Relaxed structures from a DFT study of CH3C(O)CHC(O)CHO adsorbed on Cu(111)

They can include metastable forms and reference structures, such as a clean host or a free molecule. Learned potentials proposed many of the starting structures, and made any amorphous part.

A slab (C5Cu64H5O3), relaxed in rev-vdW-DF2 with the first 32 atoms held:
77
Lattice="10.2041 0 0 -5.102 8.837 0 0 0 25" pbc="T T F"
Cu 1.276 0.736 6
Cu 3.826 0.736 6
Cu 6.378 0.736 6
Cu 8.929 0.736 6
Cu 0 2.946 6
Cu 2.551 2.946 6
Cu 5.102 2.946 6
Cu 7.653 2.946 6
Cu -1.276 5.155 6
Cu 1.275 5.155 6
Cu 3.826 5.155 6
Cu 6.378 5.155 6
Cu -2.551 7.364 6
Cu 0 7.364 6
Cu 2.551 7.364 6
Cu 5.102 7.364 6
Cu 0 0 8.083
Cu 2.551 0 8.083
Cu 5.102 0 8.083
Cu 7.653 0 8.083
Cu -1.276 2.209 8.083
Cu 1.275 2.209 8.083
Cu 3.826 2.209 8.083
Cu 6.378 2.209 8.083
Cu -2.551 4.418 8.083
Cu 0 4.418 8.083
Cu 2.551 4.418 8.083
Cu 5.102 4.418 8.083
Cu -3.827 6.628 8.083
Cu -1.276 6.628 8.083
Cu 1.276 6.628 8.083
Cu 3.826 6.628 8.083
Cu 5.075 1.493 10.118
Cu 7.629 1.493 10.121
Cu 6.363 3.704 10.12
Cu 2.528 5.898 10.131
Cu 5.083 5.9 10.126
Cu 3.799 8.111 10.126
Cu -0.015 1.479 10.174
Cu 2.514 1.481 10.197
Cu -1.277 3.689 10.154
Cu 1.255 3.668 10.178
Cu 3.789 3.684 10.154
Cu -2.58 5.935 10.165
Cu -0.03 5.918 10.157
Cu -3.847 8.129 10.182
Cu -1.298 8.111 10.186
Cu 1.225 8.102 10.168
Cu 8.822 0.717 12.158
Cu 3.901 0.816 12.152
Cu 6.369 0.782 12.172
Cu 5.121 3.004 12.178
Cu 7.611 2.97 12.191
Cu -1.323 5.157 12.181
Cu 1.261 5.173 12.16
Cu 3.803 5.18 12.193
Cu 6.337 5.164 12.19
Cu 5.01 7.338 12.164
Cu 2.519 7.362 12.194
Cu 1.123 0.714 12.275
Cu -0.079 2.981 12.266
Cu 2.596 3.002 12.279
Cu -2.612 7.332 12.272
Cu -0.01 7.327 12.299
O -2.854 8.595 13.852
O 0.622 2.068 13.969
C 3.215 0.595 14.201
O -0.219 7.684 14.269
C 4.558 0.08 14.411
C 2.948 1.992 14.502
C 1.689 2.622 14.505
H 0.808 4.586 14.723
H 5.287 0.787 14.857
H 3.775 2.541 14.96
C 1.49 3.909 15.261
H 2.438 4.427 15.457
H 1.013 3.672 16.228

A slab (C5Cu64H5O3), relaxed in rev-vdW-DF2 with the first 32 atoms held:
77
Lattice="10.2041 0 0 -5.102 8.837 0 0 0 25" pbc="T T F"
Cu 1.276 0.736 6
Cu 3.826 0.736 6
Cu 6.378 0.736 6
Cu 8.929 0.736 6
Cu 0 2.946 6
Cu 2.551 2.946 6
Cu 5.102 2.946 6
Cu 7.653 2.946 6
Cu -1.276 5.155 6
Cu 1.275 5.155 6
Cu 3.826 5.155 6
Cu 6.378 5.155 6
Cu -2.551 7.364 6
Cu 0 7.364 6
Cu 2.551 7.364 6
Cu 5.102 7.364 6
Cu 0 0 8.083
Cu 2.551 0 8.083
Cu 5.102 0 8.083
Cu 7.653 0 8.083
Cu -1.276 2.209 8.083
Cu 1.275 2.209 8.083
Cu 3.826 2.209 8.083
Cu 6.378 2.209 8.083
Cu -2.551 4.418 8.083
Cu 0 4.418 8.083
Cu 2.551 4.418 8.083
Cu 5.102 4.418 8.083
Cu -3.827 6.628 8.083
Cu -1.276 6.628 8.083
Cu 1.276 6.628 8.083
Cu 3.826 6.628 8.083
Cu -0.022 1.489 10.127
Cu -1.301 3.689 10.134
Cu 6.355 3.696 10.142
Cu -2.581 5.91 10.131
Cu -3.842 8.125 10.124
Cu -1.297 8.111 10.146
Cu 3.814 8.122 10.125
Cu 2.525 1.514 10.162
Cu 5.097 1.466 10.182
Cu 7.602 1.469 10.197
Cu 1.257 3.703 10.174
Cu 3.793 3.694 10.161
Cu -0.013 5.906 10.161
Cu 2.52 5.892 10.152
Cu 5.063 5.9 10.16
Cu 1.245 8.124 10.167
Cu 2.653 7.442 12.109
Cu 1.242 0.753 12.207
Cu 3.77 0.762 12.196
Cu 8.934 0.779 12.192
Cu -0.06 2.935 12.185
Cu 5.1 2.958 12.174
Cu 7.624 2.973 12.211
Cu 1.164 5.102 12.222
Cu -1.353 5.153 12.176
Cu 3.869 5.194 12.219
Cu 6.36 5.173 12.209
Cu -2.605 7.385 12.201
Cu -0.142 7.425 12.202
Cu 5.125 7.4 12.191
Cu 2.522 2.903 12.285
Cu 6.357 0.765 12.411
O 1.343 6.807 13.478
O 2.664 4.442 13.77
O 6.324 0.5 14.467
C 1.671 7.015 14.752
C 2.639 4.733 15.058
C 1.532 8.364 15.215
C 2.211 5.973 15.538
H 4.167 3.374 15.679
H 2.52 2.749 15.83
C 3.138 3.653 15.964
H 1.747 8.565 16.281
H 2.339 6.172 16.603
H 3.118 3.95 17.02

A slab (C5Cu64H5O3), relaxed in rev-vdW-DF2 with the first 32 atoms held:
77
Lattice="10.2041 0 0 -5.102 8.837 0 0 0 25" pbc="T T F"
Cu 1.276 0.736 6
Cu 3.826 0.736 6
Cu 6.378 0.736 6
Cu 8.929 0.736 6
Cu 0 2.946 6
Cu 2.551 2.946 6
Cu 5.102 2.946 6
Cu 7.653 2.946 6
Cu -1.276 5.155 6
Cu 1.275 5.155 6
Cu 3.826 5.155 6
Cu 6.378 5.155 6
Cu -2.551 7.364 6
Cu 0 7.364 6
Cu 2.551 7.364 6
Cu 5.102 7.364 6
Cu 0 0 8.083
Cu 2.551 0 8.083
Cu 5.102 0 8.083
Cu 7.653 0 8.083
Cu -1.276 2.209 8.083
Cu 1.275 2.209 8.083
Cu 3.826 2.209 8.083
Cu 6.378 2.209 8.083
Cu -2.551 4.418 8.083
Cu 0 4.418 8.083
Cu 2.551 4.418 8.083
Cu 5.102 4.418 8.083
Cu -3.827 6.628 8.083
Cu -1.276 6.628 8.083
Cu 1.276 6.628 8.083
Cu 3.826 6.628 8.083
Cu 5.084 1.486 10.122
Cu 7.637 1.49 10.125
Cu 1.243 3.693 10.133
Cu 3.801 3.69 10.13
Cu 2.516 5.91 10.129
Cu -1.276 8.113 10.133
Cu -0.01 1.477 10.166
Cu 2.51 1.468 10.165
Cu -1.307 3.72 10.163
Cu 6.346 3.711 10.154
Cu -2.583 5.9 10.17
Cu -0.058 5.916 10.204
Cu 5.08 5.915 10.16
Cu -3.851 8.116 10.179
Cu 1.245 8.11 10.159
Cu 3.827 8.103 10.17
Cu -2.468 7.428 12.118
Cu 3.84 0.78 12.164
Cu 6.371 0.782 12.185
Cu 8.874 0.758 12.191
Cu 5.045 2.932 12.185
Cu 7.611 2.943 12.191
Cu -0.046 2.972 12.19
Cu 2.511 2.962 12.19
Cu 1.254 5.144 12.169
Cu 3.735 5.133 12.161
Cu 6.263 5.081 12.219
Cu 2.542 7.374 12.186
Cu 1.219 0.786 12.295
Cu -1.338 5.13 12.332
Cu 0.055 7.422 12.298
Cu 5.036 7.369 12.288
O 6.052 6.374 13.823
C -2.924 6.805 14.132
O 1.428 0.258 14.197
O 0.069 7.09 14.306
C -2.716 8.227 14.305
C -1.921 5.782 14.43
C -0.537 6.021 14.679
H -1.746 8.537 14.728
H -2.345 4.859 14.837
H 1.26 4.888 15.023
H -0.241 4.03 15.52
C 0.258 5.006 15.461
H 0.394 5.393 16.485

A slab (C5Cu64H5O3), relaxed in rev-vdW-DF2 with the first 32 atoms held:
77
Lattice="10.2041 0 0 -5.102 8.837 0 0 0 25" pbc="T T F"
Cu 1.276 0.736 6
Cu 3.826 0.736 6
Cu 6.378 0.736 6
Cu 8.929 0.736 6
Cu 0 2.946 6
Cu 2.551 2.946 6
Cu 5.102 2.946 6
Cu 7.653 2.946 6
Cu -1.276 5.155 6
Cu 1.275 5.155 6
Cu 3.826 5.155 6
Cu 6.378 5.155 6
Cu -2.551 7.364 6
Cu 0 7.364 6
Cu 2.551 7.364 6
Cu 5.102 7.364 6
Cu 0 0 8.083
Cu 2.551 0 8.083
Cu 5.102 0 8.083
Cu 7.653 0 8.083
Cu -1.276 2.209 8.083
Cu 1.275 2.209 8.083
Cu 3.826 2.209 8.083
Cu 6.378 2.209 8.083
Cu -2.551 4.418 8.083
Cu 0 4.418 8.083
Cu 2.551 4.418 8.083
Cu 5.102 4.418 8.083
Cu -3.827 6.628 8.083
Cu -1.276 6.628 8.083
Cu 1.276 6.628 8.083
Cu 3.826 6.628 8.083
Cu 5.079 1.49 10.122
Cu 7.63 1.491 10.118
Cu 1.244 3.696 10.132
Cu 3.799 3.7 10.134
Cu 6.343 3.711 10.149
Cu 2.518 5.909 10.131
Cu -1.278 8.114 10.133
Cu -0.014 1.477 10.159
Cu 2.506 1.469 10.165
Cu -1.304 3.72 10.168
Cu -2.581 5.884 10.175
Cu -0.055 5.92 10.209
Cu 5.084 5.928 10.18
Cu -3.847 8.105 10.164
Cu 1.24 8.111 10.157
Cu 3.821 8.104 10.162
Cu -2.468 7.38 12.11
Cu 3.819 0.781 12.163
Cu 6.36 0.786 12.178
Cu 8.858 0.775 12.172
Cu 5.04 2.93 12.183
Cu 7.615 2.94 12.179
Cu -0.029 2.951 12.195
Cu 2.514 2.954 12.198
Cu 1.27 5.139 12.169
Cu 6.266 5.085 12.215
Cu 3.749 5.153 12.179
Cu 2.535 7.38 12.181
Cu 1.237 0.776 12.282
Cu 0.043 7.435 12.302
Cu 5.032 7.387 12.301
Cu -1.28 5.109 12.354
O -4.117 8.283 13.89
O 6.245 5.563 14.12
C -2.939 7.701 14.135
C -2.857 6.25 14.245
O 0.008 7.249 14.326
C -1.625 5.521 14.532
H -2.145 8.31 14.586
C -0.329 6.081 14.733
H -1.809 4.534 14.964
H 1.689 5.378 15.003
C 0.705 5.284 15.488
H 0.436 4.225 15.588
H 0.802 5.72 16.497

A slab (C5Cu64H5O3), relaxed in rev-vdW-DF2 with the first 32 atoms held:
77
Lattice="10.2041 0 0 -5.102 8.837 0 0 0 25" pbc="T T F"
Cu 1.276 0.736 6
Cu 3.826 0.736 6
Cu 6.378 0.736 6
Cu 8.929 0.736 6
Cu 0 2.946 6
Cu 2.551 2.946 6
Cu 5.102 2.946 6
Cu 7.653 2.946 6
Cu -1.276 5.155 6
Cu 1.275 5.155 6
Cu 3.826 5.155 6
Cu 6.378 5.155 6
Cu -2.551 7.364 6
Cu 0 7.364 6
Cu 2.551 7.364 6
Cu 5.102 7.364 6
Cu 0 0 8.083
Cu 2.551 0 8.083
Cu 5.102 0 8.083
Cu 7.653 0 8.083
Cu -1.276 2.209 8.083
Cu 1.275 2.209 8.083
Cu 3.826 2.209 8.083
Cu 6.378 2.209 8.083
Cu -2.551 4.418 8.083
Cu 0 4.418 8.083
Cu 2.551 4.418 8.083
Cu 5.102 4.418 8.083
Cu -3.827 6.628 8.083
Cu -1.276 6.628 8.083
Cu 1.276 6.628 8.083
Cu 3.826 6.628 8.083
Cu -0.026 1.488 10.132
Cu 2.518 1.487 10.128
Cu 5.072 1.48 10.128
Cu 7.633 1.483 10.129
Cu -1.298 3.698 10.138
Cu 3.794 3.702 10.129
Cu 6.349 3.703 10.143
Cu -2.574 5.908 10.14
Cu 1.246 3.723 10.168
Cu -0.013 5.919 10.204
Cu 2.508 5.923 10.191
Cu 5.072 5.916 10.152
Cu -3.879 8.108 10.162
Cu -1.289 8.109 10.152
Cu 1.248 8.102 10.177
Cu 3.806 8.095 10.183
Cu 1.242 0.767 12.192
Cu 3.773 0.779 12.177
Cu 6.348 0.811 12.155
Cu 8.907 0.791 12.183
Cu -0.05 2.94 12.194
Cu 2.521 2.933 12.189
Cu 5.069 2.955 12.177
Cu 7.618 2.961 12.207
Cu -1.333 5.142 12.195
Cu 3.807 5.128 12.159
Cu 6.378 5.149 12.193
Cu -2.595 7.382 12.164
Cu 2.528 7.469 12.247
Cu 1.204 5.11 12.31
Cu -0.096 7.375 12.278
Cu 5.121 7.394 12.318
C 3.867 5.726 14.223
C 2.48 6.27 14.248
O 4.918 6.488 14.159
O -0.001 7.985 14.213
O 1.475 5.454 14.262
C 2.366 7.707 14.397
H 3.965 4.711 14.658
C 1.105 8.331 14.726
H 3.267 8.194 14.778
H 5.288 1.189 15.672
H 7.091 1.214 15.69
C 6.196 0.58 15.766
H 6.207 0.115 16.767
